Relaxed crystal structures

ThAsS (P4/nmm), relaxed in PBE:
{"group": "P4/nmm", "origin": 2, "cell": {"a": 4.022, "c": 8.354}, "sites": [["Th", "2c", 0.25, 0.25, 0.2811], ["As", "2a", 0.75, 0.25, 0], ["S", "2c", 0.25, 0.25, 0.6337]]}

SmAsS (Pnma), relaxed in PBE:
{"group": "Pnma", "cell": {"a": 17.365, "b": 3.885, "c": 3.921}, "sites": [["Sm", "4c", 0.1457, 0.25, 0.7355], ["As", "4c", 0.0014, 0.25, 0.2166], ["S", "4c", 0.3132, 0.25, 0.7378]]}

SmThAs2S2 (P4mm), relaxed in PBE:
{"group": "P4mm", "cell": {"a": 3.964, "c": 8.497}, "sites": [["Th", "1a", 0, 0, 0.2815], ["Sm", "1b", 0.5, 0.5, 0.713], ["As", "2c", 0.5, 0, -0.0039], ["S", "1a", 0, 0, 0.623], ["S", "1b", 0.5, 0.5, 0.3631]]}

ZrTaAsS (P3m1), relaxed in PBE:
{"group": "P3m1", "cell": {"a": 3.421, "c": 6.99}, "sites": [["Zr", "1a", 0, 0, 0], ["Ta", "1a", 0, 0, 0.5151], ["As", "1b", "1/3", "2/3", 0.2712], ["S", "1b", "1/3", "2/3", 0.746]]}

CaThAs2S2 (Pm), relaxed in PBE:
{"group": "Pm", "cell": {"a": 4, "b": 3.92, "c": 8.767, "beta": 90.52}, "sites": [["Th", "1a", 0.994, 0, 0.288], ["Ca", "1b", 0.5086, 0.5, 0.6814], ["As", "1a", 0.4546, 0, 0.0018], ["As", "1b", 0.0418, 0.5, 0.9919], ["S", "1a", 0.005, 0, 0.6072], ["S", "1b", 0.4986, 0.5, 0.3513]]}

LaThAs2S2 (P4mm), relaxed in PBE:
{"group": "P4mm", "cell": {"a": 4.017, "c": 8.598}, "sites": [["Th", "1a", 0, 0, 0.279], ["La", "1b", 0.5, 0.5, 0.7102], ["As", "2c", 0.5, 0, 0.001], ["S", "1a", 0, 0, 0.6173], ["S", "1b", 0.5, 0.5, 0.357]]}

Zr4As5S3 (P4mm), relaxed in PBE:
{"group": "P4mm", "cell": {"a": 5.335, "c": 7.911}, "sites": [["As", "4d", 0.2517, 0.2517, 0], ["Zr", "2c", 0.5, 0, 0.2725], ["Zr", "1a", 0, 0, 0.7313], ["Zr", "1b", 0.5, 0.5, 0.7228], ["As", "1a", 0, 0, 0.38], ["S", "1b", 0.5, 0.5, 0.3749], ["S", "2c", 0.5, 0, 0.6256]]}

NdThAs2S2 (P4mm), relaxed in PBE:
{"group": "P4mm", "cell": {"a": 3.983, "c": 8.556}, "sites": [["Th", "1a", 0, 0, 0.2804], ["Nd", "1b", 0.5, 0.5, 0.7123], ["As", "2c", 0.5, 0, -0.0023], ["S", "1a", 0, 0, 0.6195], ["S", "1b", 0.5, 0.5, 0.3598]]}

SmThAs2S2 (Pmma), relaxed in PBE:
{"group": "Pmma", "cell": {"a": 5.626, "b": 5.594, "c": 8.476}, "sites": [["Th", "2e", 0.25, 0, 0.2838], ["Sm", "2f", 0.25, 0.5, 0.7193], ["As", "4g", 0, 0.2469, 0], ["S", "2e", 0.25, 0, 0.6301], ["S", "2f", 0.25, 0.5, 0.3692]]}
